Relaxed surfaces of C (P63/mmc)

Miller indices refer to the conventional cell with roughly a = 2.5 Å, c = 6.7 Å. A slab's termination, or an adsorbate's site, needn't be the most stable one. Unless it was free, the lattice is the bulk crystal's, which may come from another functional.

A (0001) slab (C8), relaxed in r2SCAN+rVV10:
8
Lattice="2.4553 0 0 -1.2277 2.1264 0 0 0 23.0388" pbc="T T F"
C 0 0 6.508
C 0 1.418 6.509
C 0 0 9.85
C 1.228 0.709 9.85
C 0 0 13.189
C 0 1.418 13.189
C 0 0 16.531
C 1.228 0.709 16.53
